Relaxed crystal structures

Se4N4 (C2/c), relaxed in r2SCAN+rVV10:
{"group": "C2/c", "cell": {"a": 9.67, "b": 9.726, "c": 6.361, "beta": 104.42}, "sites": [["N", "4e", 0, -0.0014, 0.25], ["N", "4e", 0, 0.5937, 0.25], ["N", "8f", 0.1989, 0.2017, 0.7263], ["Se", "8f", 0.0625, 0.305, 0.5581], ["Se", "8f", 0.1367, 0.1031, 0.9227]]}

AsO (P21/c), relaxed in r2SCAN+rVV10:
{"group": "P2_1/c", "cell": {"a": 4.926, "b": 4.314, "c": 7.032, "beta": 118.29}, "sites": [["As", "4e", 0.1715, -0.1504, 0.1731], ["O", "4e", 0.1589, 0.1125, 0.3683]]}

(N2)(N2O4) (P42/mnm), relaxed in r2SCAN+rVV10:
{"group": "P4_2/mnm", "cell": {"a": 5.253, "c": 8.845}, "sites": [["N", "4e", 0, 0, 0.1025], ["N", "4g", 0.4265, 0.5735, 0], ["O", "8j", 0.1472, 0.1472, 0.1545]]}

(N2)(N2O4) (P21/c), relaxed in r2SCAN+rVV10:
{"group": "P2_1/n", "cell": {"a": 4.497, "b": 6.012, "c": 8.831, "beta": 104.18}, "sites": [["N", "4e", -0.0045, 0.0242, 0.1004], ["N", "4e", 0.1006, 0.0536, 0.5072], ["O", "4e", 0.1993, 0.1395, 0.1681], ["O", "4e", -0.213, -0.066, 0.1348]]}

AsO (P3m1), relaxed in r2SCAN+rVV10:
{"group": "P3m1", "cell": {"a": 7.67, "c": 10.606}, "sites": [["As", "3d", 0.1931, 0.8069, 0.1375], ["As", "1b", "1/3", "2/3", 0.8866], ["O", "3d", 0.4511, 0.5489, 0.1831], ["O", "3d", 0.215, 0.785, 0.9698], ["As", "3d", 0.8066, 0.1934, 0.8657], ["As", "1c", "2/3", "1/3", 0.1164], ["O", "3d", 0.549, 0.451, 0.8201], ["O", "3d", 0.785, 0.215, 0.0332], ["As", "3d", 0.8945, 0.1055, 0.4297], ["As", "1a", 0, 0, 0.6169]]}

AsO (P3m1), relaxed in r2SCAN:
{"group": "P3m1", "cell": {"a": 7.875, "c": 11.115}, "sites": [["As", "3d", 0.197, 0.803, 0.132], ["As", "1b", "1/3", "2/3", 0.8937], ["O", "3d", 0.4485, 0.5515, 0.1748], ["O", "3d", 0.2177, 0.7823, 0.9721], ["As", "3d", 0.8029, 0.1971, 0.8695], ["As", "1c", "2/3", "1/3", 0.1076], ["O", "3d", 0.5516, 0.4484, 0.8269], ["O", "3d", 0.7824, 0.2176, 0.0293], ["As", "3d", 0.8973, 0.1027, 0.4267], ["As", "1a", 0, 0, 0.6052]]}

PS (P21/c), relaxed in r2SCAN+rVV10:
{"group": "P2_1/c", "cell": {"a": 10.85, "b": 7.05, "c": 11.091, "beta": 115.17}, "sites": [["P", "4e", 0.1696, 0.1817, 0.0573], ["P", "4e", 0.2328, 0.5014, 0.846], ["P", "4e", 0.3266, 0.1307, 0.7015], ["P", "4e", 0.3305, 0.6983, 0.7576], ["S", "4e", 0.068, 0.1038, 0.1754], ["S", "4e", 0.1835, 0.5786, 0.2003], ["S", "4e", 0.2967, 0.556, 0.5762], ["S", "4e", 0.3842, 0.214, 0.3824]]}
